Relaxed structures from a DFT study of Se on Si's site at the extrinsic stacking fault on (111) in Si (Fd-3m)

They can include metastable forms, forms that only their symmetry keeps from distorting, and reference structures, such as a clean host or a free molecule. Many lattices were held, and may come from another functional. Learned potentials proposed many of the starting structures, and made any amorphous part.

A periodic cell with the fault and a point defect at one site (1 Se and 239 Si atoms), relaxed in r2SCAN:
240
Lattice="11.54 -6.6626 0 0 13.3252 0 0 0 31.4439" pbc="T T T"
Si 9.617 -3.334 2.338
Si 3.847 -0.002 2.338
Si 7.694 -0.002 2.338
Si 1.924 3.329 2.338
Si 5.77 3.329 2.338
Si 9.617 3.329 2.338
Si 0.001 6.66 2.338
Si 3.847 6.66 2.338
Si 7.694 6.661 2.338
Si 1.924 9.992 2.338
Si 5.771 9.992 2.339
Si 0.001 13.323 2.339
Si 5.77 -1.112 3.122
Si 9.617 -1.113 3.122
Si 0.001 2.219 3.123
Si 3.847 2.219 3.123
Si 7.694 2.219 3.122
Si 1.924 5.55 3.123
Si 9.617 5.55 3.123
Si 5.771 5.55 3.122
Si 0.001 8.881 3.123
Si 3.847 8.882 3.122
Si 7.694 8.881 3.123
Si 1.924 12.212 3.123
Si 5.77 -1.112 5.477
Si 9.617 -1.113 5.477
Si 0 2.219 5.478
Si 3.847 2.219 5.478
Si 7.694 2.219 5.477
Si 1.923 5.55 5.478
Si 5.771 5.551 5.477
Si 9.617 5.55 5.478
Si 0 8.881 5.478
Si 3.847 8.882 5.477
Si 7.694 8.882 5.478
Si 1.924 12.213 5.478
Si 7.693 -2.222 6.261
Si 1.923 1.108 6.263
Si 5.771 1.109 6.261
Si 9.617 1.107 6.261
Si 0 4.44 6.263
Si 3.848 4.44 6.261
Si 7.694 4.44 6.263
Si 1.924 7.77 6.261
Si 5.77 7.772 6.261
Si 9.618 7.771 6.263
Si 0.001 11.103 6.263
Si 3.847 11.103 6.263
Si 7.692 -2.221 8.615
Si 1.922 1.108 8.618
Si 5.772 1.109 8.616
Si 9.616 1.107 8.616
Si 0 4.439 8.619
Si 3.849 4.441 8.616
Si 7.694 4.44 8.618
Si 1.924 7.769 8.616
Si 5.768 7.772 8.616
Si 9.618 7.771 8.618
Si 0 11.104 8.618
Si 3.846 11.103 8.618
Si 9.613 -3.333 9.398
Si 0 -0.001 9.404
Si 3.848 0.001 9.398
Si 7.694 -0.002 9.402
Si 1.927 3.329 9.398
Si 5.771 3.33 9.402
Si 9.619 3.327 9.397
Si 0 6.661 9.402
Si 3.846 6.66 9.402
Si 7.692 6.663 9.397
Si 1.921 9.99 9.398
Si 5.77 9.992 9.402
Si 1.93 3.332 11.75
Si 9.618 3.321 11.75
Si 7.686 6.666 11.75
Si 9.608 -3.33 11.751
Si 3.852 0.003 11.75
Si 7.693 -0.002 11.756
Si 5.774 3.332 11.757
Si -0.001 6.655 11.757
Si 3.846 6.661 11.756
Si 1.921 9.983 11.751
Si 5.765 9.994 11.756
Si 0 13.323 11.772
Si 5.768 -1.111 12.543
Si 9.615 -1.113 12.543
Si -0.001 2.238 12.527
Si 3.849 2.221 12.54
Si 7.695 2.219 12.543
Si 11.539 2.214 12.541
Si 1.924 5.548 12.543
Si 9.6 5.541 12.527
Si 5.77 5.552 12.542
Si 3.845 8.881 12.543
Si 7.689 8.883 12.54
Si 1.938 12.203 12.528
Si 11.537 -4.245 14.858
Si 5.776 -1.112 14.913
Si 9.611 -1.104 14.911
Si 3.855 2.223 14.912
Si 7.69 2.213 14.912
Si 11.538 2.207 14.912
Si 9.449 5.454 14.86
Si 1.927 5.556 14.914
Si 5.762 5.552 14.912
Si 3.852 8.874 14.911
Si 7.683 8.886 14.912
Si 2.091 12.112 14.861
Si 9.589 -3.31 15.713
Se 0.001 -0.001 15.702
Si 3.876 0.01 15.713
Si 7.694 -0.001 15.702
Si 11.539 -0.013 15.703
Si 1.949 3.349 15.714
Si 5.778 3.335 15.702
Si 9.611 3.296 15.714
Si 3.848 6.662 15.702
Si 7.663 6.673 15.714
Si 1.929 9.956 15.713
Si 5.76 9.997 15.703
Si 5.773 -3.334 18.054
Si 9.616 -3.322 18.061
Si 3.857 -0.006 18.061
Si 7.693 -0.001 18.053
Si 1.925 3.34 18.061
Si 5.769 3.329 18.054
Si 9.609 3.323 18.062
Si 0.001 6.663 18.055
Si 3.847 6.661 18.053
Si 7.684 6.657 18.062
Si 1.933 9.985 18.061
Si 0.001 13.323 18.198
Si 9.596 -5.541 18.847
Si 3.852 -2.225 18.848
Si 7.69 -2.218 18.848
Si 1.946 1.121 18.848
Si 5.776 1.111 18.848
Si 9.615 1.103 18.848
Si 0.001 4.445 18.848
Si 3.852 4.444 18.848
Si 7.69 4.437 18.849
Si 1.926 7.765 18.848
Si 5.765 7.773 18.848
Si 0.001 11.077 18.848
Si 9.614 -5.552 21.224
Si 3.847 -2.222 21.223
Si 7.692 -2.221 21.221
Si 1.928 1.111 21.224
Si 5.773 1.11 21.221
Si 9.617 1.107 21.221
Si 0.001 4.44 21.223
Si 3.849 4.442 21.221
Si 7.694 4.44 21.223
Si 1.924 7.77 21.221
Si 5.769 7.772 21.221
Si 0.001 11.099 21.224
Si 5.771 -3.333 22.01
Si 9.616 -3.33 22.011
Si 0.001 -0.001 22.002
Si 3.851 -0.001 22.011
Si 7.694 -0.001 22.011
Si 1.926 3.333 22.011
Si 5.771 3.33 22.01
Si 9.616 3.327 22.011
Si 0.001 6.661 22.01
Si 3.847 6.661 22.011
Si 7.691 6.661 22.011
Si 1.926 9.99 22.011
Si 5.77 -3.332 24.364
Si 9.617 -3.333 24.364
Si 3.847 -0.002 24.364
Si 7.694 -0.001 24.364
Si 1.923 3.33 24.364
Si 5.77 3.33 24.364
Si 9.617 3.33 24.364
Si 0 6.661 24.364
Si 3.847 6.661 24.364
Si 7.694 6.661 24.364
Si 1.924 9.992 24.364
Si 0 13.324 24.36
Si 7.694 -4.443 25.147
Si 1.923 -1.112 25.146
Si 5.771 -1.112 25.148
Si 9.617 -1.112 25.148
Si 0 2.219 25.146
Si 3.847 2.22 25.147
Si 7.693 2.22 25.148
Si 1.924 5.551 25.148
Si 5.771 5.551 25.148
Si 9.618 5.551 25.146
Si 0.001 8.882 25.147
Si 3.848 8.882 25.148
Si 5.77 -1.112 27.503
Si 9.617 -1.112 27.503
Si 0 2.218 27.502
Si 3.847 2.219 27.503
Si 7.694 2.219 27.503
Si 1.924 5.55 27.503
Si 5.77 5.55 27.503
Si 9.617 5.55 27.502
Si 0 8.882 27.503
Si 3.847 8.881 27.503
Si 7.694 8.882 27.503
Si 1.923 12.213 27.502
Si 7.694 -2.223 28.287
Si 1.924 1.108 28.287
Si 5.77 1.109 28.287
Si 9.617 1.109 28.287
Si 0 4.44 28.287
Si 3.847 4.44 28.287
Si 7.694 4.44 28.287
Si 1.924 7.771 28.287
Si 5.771 7.771 28.287
Si 9.617 7.771 28.287
Si 0 11.103 28.287
Si 3.847 11.103 28.287
Si 7.694 -2.223 30.642
Si 1.924 1.108 30.642
Si 5.77 1.108 30.642
Si 9.617 1.108 30.642
Si 0.001 4.439 30.642
Si 3.847 4.439 30.642
Si 7.694 4.44 30.642
Si 1.924 7.771 30.642
Si 5.771 7.771 30.642
Si 9.617 7.771 30.642
Si 0.001 11.102 30.642
Si 3.847 11.102 30.642
Si 9.617 -3.334 31.427
Si 3.847 -0.002 31.427
Si 7.694 -0.002 31.427
Si 1.924 3.329 31.427
Si 5.771 3.329 31.427
Si 9.617 3.329 31.427
Si 0.001 6.66 31.427
Si 3.847 6.661 31.427
Si 7.694 6.66 31.427
Si 1.924 9.992 31.427
Si 5.771 9.992 31.427
Si 0.001 13.323 31.427

A periodic cell with the fault and a point defect at one site (1 Se and 239 Si atoms), relaxed in r2SCAN:
240
Lattice="11.54 -6.6626 0 0 13.3252 0 0 0 31.4439" pbc="T T T"
Si 9.616 -3.333 2.342
Si 0 -0.001 2.341
Si 3.846 -0.001 2.342
Si 7.692 -0.001 2.341
Si 1.923 3.33 2.342
Si 5.768 3.33 2.343
Si 9.615 3.33 2.342
Si -0.001 6.661 2.342
Si 3.846 6.661 2.341
Si 7.692 6.661 2.342
Si 1.922 9.993 2.342
Si 5.769 9.993 2.342
Si 1.923 -1.111 3.126
Si 5.769 -1.111 3.127
Si 9.616 -1.111 3.125
Si 0 2.22 3.127
Si 3.846 2.22 3.129
Si 7.692 2.22 3.126
Si 1.923 5.551 3.127
Si 5.768 5.551 3.127
Si 9.617 5.552 3.125
Si -0.001 8.883 3.126
Si 3.846 8.882 3.125
Si 7.693 8.882 3.126
Si 1.923 -1.111 5.482
Si 5.769 -1.111 5.482
Si 9.616 -1.112 5.48
Si 0 2.22 5.482
Si 3.846 2.22 5.485
Si 7.692 2.22 5.482
Si 1.923 5.551 5.482
Si 5.769 5.551 5.482
Si 9.617 5.552 5.479
Si -0.001 8.882 5.482
Si 3.846 8.882 5.48
Si 7.693 8.882 5.482
Si 9.617 -5.553 6.265
Si 7.693 -2.221 6.265
Si 1.923 1.109 6.271
Si 5.77 1.11 6.27
Si 9.616 1.109 6.265
Si -0.001 4.441 6.264
Si 3.846 4.441 6.27
Si 7.694 4.442 6.262
Si 1.923 7.772 6.265
Si 5.769 7.772 6.265
Si 0 11.104 6.265
Si 3.846 11.103 6.264
Si 9.617 -5.552 8.62
Si 7.693 -2.222 8.62
Si 11.535 -2.218 8.618
Si 1.922 1.109 8.629
Si 5.771 1.109 8.627
Si 9.616 1.11 8.62
Si 3.846 4.442 8.628
Si 7.699 4.444 8.615
Si 1.923 7.772 8.62
Si 5.77 7.771 8.62
Si 0.001 11.104 8.62
Si 3.847 11.097 8.618
Si 9.614 -3.331 9.402
Si 3.847 -0.004 9.404
Si 7.695 -0.002 9.407
Si 11.538 0.001 9.401
Si 1.921 3.332 9.405
Si 5.773 3.332 9.401
Si 9.619 3.331 9.4
Si 3.846 6.664 9.407
Si 7.695 6.663 9.4
Si 11.537 6.66 9.407
Si 1.923 9.991 9.402
Si 5.771 9.99 9.401
Si 9.608 -3.33 11.755
Si 3.846 -0.031 11.759
Si 7.694 -0.003 11.761
Si 11.532 0.004 11.754
Si 1.897 3.344 11.76
Si 5.797 3.346 11.756
Si 9.623 3.333 11.753
Si 3.845 6.663 11.761
Si 7.698 6.665 11.753
Si 11.537 6.66 11.761
Si 1.921 9.985 11.755
Si 5.77 9.984 11.754
Si 3.849 2.22 12.361
Si 11.527 -4.441 12.543
Si 5.772 -1.125 12.542
Si 9.618 -1.112 12.548
Si 7.705 2.222 12.541
Si 11.537 2.219 12.547
Si 9.613 5.549 12.548
Si 1.912 5.56 12.542
Si 5.777 5.561 12.541
Si 3.847 8.885 12.548
Si 7.691 8.88 12.547
Si 1.918 12.202 12.543
Si 11.507 -4.457 14.908
Si 5.797 -1.135 14.908
Si 9.627 -1.118 14.92
Se 3.843 2.216 14.92
Si 7.722 2.204 14.906
Si 11.534 2.219 14.917
Si 9.604 5.544 14.92
Si 1.915 5.588 14.908
Si 5.77 5.583 14.906
Si 3.846 8.895 14.92
Si 7.689 8.878 14.917
Si 1.895 12.194 14.908
Si 9.606 -3.336 15.708
Si 3.849 -0.184 15.747
Si 7.704 -0.009 15.71
Si 11.533 0.009 15.71
Si 9.622 3.328 15.709
Si 1.762 3.426 15.749
Si 5.919 3.416 15.743
Si 3.845 6.676 15.71
Si 7.693 6.668 15.709
Si 11.527 6.655 15.71
Si 1.915 9.986 15.708
Si 5.774 9.983 15.71
Si 5.769 -3.331 18.059
Si 9.614 -3.336 18.058
Si 3.845 -0.009 18.078
Si 7.699 -0.005 18.061
Si 1.914 3.335 18.078
Si 5.77 3.331 18.076
Si 9.614 3.328 18.059
Si 0 6.662 18.059
Si 3.845 6.669 18.061
Si 7.689 6.662 18.059
Si 11.532 6.658 18.061
Si 1.919 9.994 18.058
Si 7.693 -2.225 18.85
Si 1.917 1.107 18.843
Si 5.773 1.105 18.844
Si 3.843 4.446 18.844
Si 11.536 4.438 18.85
Si 1.92 7.774 18.85
Si 9.612 7.771 18.85
Si 11.53 -2.219 18.855
Si 9.618 1.109 18.85
Si 7.695 4.443 18.851
Si 5.769 7.775 18.85
Si 3.843 11.095 18.854
Si 7.691 -2.223 21.224
Si 11.533 -2.219 21.229
Si 1.922 1.109 21.22
Si 5.768 1.109 21.22
Si 9.615 1.11 21.224
Si 3.844 4.44 21.22
Si 7.694 4.442 21.227
Si 11.538 4.44 21.223
Si 1.92 7.772 21.224
Si 5.769 7.772 21.224
Si 9.614 7.772 21.223
Si 3.845 11.098 21.229
Si 9.612 -3.333 22.015
Si 3.845 -0.003 22.008
Si 7.692 -0.001 22.01
Si 11.537 0.001 22.016
Si 1.92 3.331 22.009
Si 5.769 3.331 22.009
Si 9.616 3.33 22.014
Si 3.845 6.662 22.009
Si 7.692 6.663 22.014
Si 11.538 6.661 22.009
Si 1.92 9.991 22.015
Si 5.77 9.991 22.016
Si 9.614 -3.333 24.367
Si 3.845 -0.001 24.363
Si 7.691 -0.001 24.364
Si 1.922 3.33 24.363
Si 5.768 3.33 24.363
Si 9.616 3.33 24.367
Si -0.001 6.663 24.368
Si 3.845 6.661 24.364
Si 7.692 6.662 24.367
Si 1.921 9.992 24.367
Si 5.769 9.993 24.368
Si -0.001 13.324 24.364
Si 5.768 -1.111 25.149
Si 9.615 -1.111 25.149
Si -0.001 2.22 25.149
Si 3.846 2.22 25.148
Si 7.692 2.22 25.149
Si 1.922 5.551 25.149
Si 5.769 5.551 25.149
Si 9.616 5.551 25.149
Si 3.845 8.882 25.149
Si 1.922 12.214 25.149
Si 11.538 2.22 25.153
Si 7.692 8.882 25.153
Si 5.769 -1.111 27.505
Si 9.615 -1.111 27.505
Si -0.001 2.22 27.504
Si 3.845 2.22 27.504
Si 7.692 2.22 27.505
Si 11.538 2.22 27.508
Si 1.922 5.551 27.505
Si 5.768 5.551 27.505
Si 9.616 5.551 27.505
Si 3.845 8.882 27.505
Si 7.692 8.882 27.508
Si 1.922 12.214 27.504
Si 7.692 -2.222 28.29
Si 11.539 -2.222 28.289
Si 1.922 1.11 28.289
Si 5.769 1.11 28.289
Si 9.615 1.109 28.29
Si 3.846 4.44 28.289
Si 7.692 4.441 28.289
Si 1.922 7.772 28.29
Si 5.768 7.772 28.29
Si 9.616 7.772 28.291
Si -0.001 11.104 28.29
Si 3.846 11.103 28.289
Si 7.692 -2.222 30.646
Si 1.922 1.11 30.645
Si 5.769 1.11 30.645
Si 9.615 1.109 30.646
Si -0.001 4.441 30.645
Si 3.846 4.44 30.645
Si 7.692 4.441 30.645
Si 11.539 4.441 30.646
Si 1.922 7.772 30.646
Si 5.769 7.772 30.646
Si 9.616 7.772 30.646
Si 3.846 11.103 30.645
Si 5.769 -3.332 31.43
Si 9.616 -3.332 31.43
Si 0 -0.001 31.43
Si 3.846 -0.001 31.43
Si 7.692 -0.001 31.43
Si 1.923 3.33 31.43
Si 5.769 3.33 31.431
Si 9.615 3.33 31.43
Si -0.001 6.662 31.43
Si 3.846 6.661 31.43
Si 7.692 6.661 31.43
Si 1.922 9.993 31.43

A periodic cell with the fault and a point defect at one site (1 Se and 239 Si atoms), relaxed in r2SCAN:
240
Lattice="11.54 -6.6626 0 0 13.3252 0 0 0 31.4439" pbc="T T T"
Si 9.615 -3.333 2.337
Si 3.845 -0.002 2.338
Si 7.69 -0.001 2.335
Si 11.538 -0.002 2.338
Si 1.921 3.329 2.338
Si 5.767 3.329 2.338
Si 9.614 3.329 2.338
Si 3.844 6.659 2.334
Si 7.691 6.661 2.337
Si 11.539 6.661 2.335
Si 1.921 9.992 2.337
Si 5.768 9.992 2.338
Si 11.538 -4.444 3.122
Si 5.768 -1.111 3.122
Si 9.613 -1.111 3.12
Si 3.845 2.219 3.124
Si 7.691 2.219 3.122
Si 11.538 2.219 3.122
Si 1.922 5.55 3.122
Si 5.767 5.55 3.122
Si 9.616 5.551 3.12
Si 3.844 8.879 3.119
Si 7.692 8.882 3.122
Si 1.921 12.214 3.122
Si 11.538 -4.444 5.477
Si 5.769 -1.113 5.478
Si 9.612 -1.111 5.473
Si 3.845 2.219 5.482
Si 7.692 2.218 5.477
Si 11.538 2.219 5.477
Si 1.921 5.551 5.478
Si 5.768 5.551 5.477
Si 9.617 5.552 5.474
Si 3.844 8.878 5.473
Si 7.692 8.882 5.477
Si 1.921 12.213 5.477
Si 7.692 -2.223 6.262
Si 11.535 -2.221 6.255
Si 1.922 1.109 6.265
Si 5.768 1.109 6.264
Si 9.615 1.108 6.261
Si 3.845 4.44 6.264
Si 7.693 4.441 6.256
Si 11.538 4.44 6.262
Si 1.922 7.772 6.261
Si 5.768 7.772 6.261
Si 9.615 7.771 6.262
Si 3.845 11.099 6.255
Si 7.693 -2.225 8.617
Si 11.531 -2.22 8.613
Si 1.918 1.106 8.622
Si 5.771 1.105 8.621
Si 9.617 1.107 8.616
Si 3.844 4.445 8.621
Si 7.696 4.442 8.614
Si 11.535 4.438 8.617
Si 1.92 7.774 8.617
Si 5.768 7.774 8.616
Si 9.612 7.77 8.617
Si 3.843 11.095 8.612
Si 5.768 -3.331 9.403
Si 9.615 -3.336 9.405
Si 3.845 -0.01 9.383
Si 7.697 -0.005 9.403
Si 1.915 3.333 9.383
Si 5.771 3.331 9.385
Si 9.613 3.327 9.403
Si 0 6.66 9.403
Si 3.845 6.668 9.404
Si 7.688 6.661 9.403
Si 11.532 6.657 9.404
Si 1.919 9.994 9.405
Si 3.848 -0.194 11.712
Si 1.76 3.427 11.713
Si 5.925 3.421 11.717
Si 9.607 -3.335 11.757
Si 7.704 -0.009 11.756
Si 11.533 0.008 11.754
Si 9.621 3.327 11.755
Si 3.844 6.676 11.756
Si 7.693 6.668 11.755
Si 11.526 6.654 11.756
Si 1.916 9.986 11.757
Si 5.774 9.983 11.754
Si 9.627 -1.117 12.546
Se 3.842 2.22 12.541
Si 11.534 2.218 12.548
Si 9.603 5.543 12.545
Si 3.846 8.895 12.546
Si 7.69 8.879 12.548
Si 11.508 -4.458 12.558
Si 5.797 -1.136 12.558
Si 7.721 2.204 12.559
Si 1.916 5.588 12.558
Si 5.769 5.585 12.56
Si 1.893 12.194 12.558
Si 11.526 -4.443 14.924
Si 5.772 -1.124 14.924
Si 9.617 -1.112 14.918
Si 7.703 2.22 14.925
Si 11.536 2.219 14.917
Si 9.611 5.548 14.917
Si 1.913 5.561 14.924
Si 5.774 5.561 14.926
Si 3.845 8.884 14.918
Si 7.69 8.881 14.917
Si 1.915 12.203 14.924
Si 3.846 2.221 15.085
Si 9.607 -3.33 15.71
Si 3.844 -0.029 15.704
Si 7.693 -0.003 15.706
Si 11.532 0.004 15.712
Si 1.897 3.344 15.705
Si 5.794 3.345 15.708
Si 9.621 3.332 15.712
Si 3.844 6.664 15.706
Si 7.697 6.666 15.712
Si 11.534 6.659 15.706
Si 1.92 9.985 15.71
Si 5.769 9.985 15.712
Si 9.614 -3.331 18.062
Si 3.846 -0.003 18.06
Si 7.694 -0.002 18.059
Si 11.538 0.001 18.063
Si 1.921 3.332 18.06
Si 5.772 3.332 18.063
Si 9.618 3.331 18.063
Si 3.846 6.664 18.059
Si 7.694 6.663 18.063
Si 11.537 6.661 18.058
Si 1.922 9.991 18.062
Si 5.77 9.991 18.063
Si 9.616 -5.552 18.848
Si 7.692 -2.222 18.848
Si 11.534 -2.218 18.848
Si 1.922 1.109 18.84
Si 5.77 1.109 18.841
Si 9.616 1.111 18.848
Si 3.846 4.442 18.841
Si 1.922 7.772 18.848
Si 5.77 7.772 18.848
Si 0 11.103 18.848
Si 3.847 11.097 18.848
Si 7.699 4.445 18.85
Si 9.616 -5.553 21.221
Si 7.693 -2.222 21.221
Si 1.923 1.11 21.215
Si 5.769 1.11 21.216
Si 9.616 1.11 21.221
Si -0.001 4.442 21.221
Si 3.846 4.441 21.216
Si 7.694 4.442 21.222
Si 1.923 7.772 21.221
Si 5.769 7.772 21.221
Si 0 11.104 21.221
Si 3.846 11.103 21.221
Si 5.77 -3.332 22.009
Si 9.617 -3.332 22.009
Si 0 0 22.007
Si 3.846 0 22.005
Si 7.692 -0.001 22.007
Si 1.923 3.33 22.005
Si 5.769 3.331 22.006
Si 9.617 3.331 22.009
Si 0 6.662 22.009
Si 3.846 6.661 22.007
Si 7.693 6.662 22.009
Si 1.923 9.993 22.009
Si 9.616 -3.332 24.362
Si 0 -0.001 24.361
Si 3.846 -0.001 24.36
Si 7.692 -0.001 24.361
Si 1.923 3.33 24.36
Si 5.769 3.33 24.36
Si 9.616 3.33 24.362
Si -0.001 6.662 24.362
Si 3.846 6.661 24.361
Si 7.693 6.662 24.362
Si 1.922 9.993 24.362
Si 5.769 9.993 24.362
Si 7.693 -4.443 25.146
Si 1.923 -1.111 25.145
Si 5.769 -1.111 25.145
Si 9.615 -1.111 25.145
Si 0 2.22 25.145
Si 3.846 2.22 25.145
Si 7.692 2.22 25.145
Si 1.923 5.551 25.145
Si 5.769 5.551 25.145
Si 9.616 5.551 25.145
Si -0.001 8.883 25.146
Si 3.846 8.882 25.145
Si 11.539 -4.443 27.5
Si 5.768 -1.112 27.5
Si 9.615 -1.112 27.501
Si 3.845 2.219 27.5
Si 7.692 2.22 27.5
Si 11.539 2.219 27.5
Si 1.922 5.55 27.5
Si 5.769 5.55 27.5
Si 9.615 5.551 27.5
Si 3.845 8.882 27.501
Si 7.692 8.882 27.5
Si 1.922 12.214 27.5
Si 7.692 -2.222 28.285
Si 11.539 -2.222 28.285
Si 1.922 1.109 28.285
Si 5.768 1.109 28.285
Si 9.615 1.109 28.285
Si 3.845 4.44 28.285
Si 7.692 4.44 28.285
Si 1.922 7.771 28.285
Si 5.769 7.772 28.285
Si 9.615 7.772 28.285
Si -0.001 11.103 28.285
Si 3.845 11.103 28.285
Si 7.691 -2.222 30.64
Si 11.538 -2.222 30.641
Si 1.922 1.109 30.64
Si 5.768 1.109 30.64
Si 9.615 1.109 30.64
Si 3.845 4.44 30.64
Si 7.691 4.44 30.641
Si 11.538 4.44 30.64
Si 1.921 7.771 30.64
Si 5.768 7.772 30.64
Si 9.615 7.772 30.64
Si 3.845 11.103 30.641
Si 9.615 -3.333 31.426
Si 3.845 -0.001 31.426
Si 7.691 -0.001 31.423
Si 11.539 -0.001 31.426
Si 1.922 3.33 31.426
Si 5.768 3.33 31.426
Si 9.615 3.33 31.426
Si 3.845 6.66 31.423
Si 7.692 6.661 31.426
Si 11.538 6.661 31.424
Si 1.922 9.993 31.426
Si 5.769 9.993 31.426
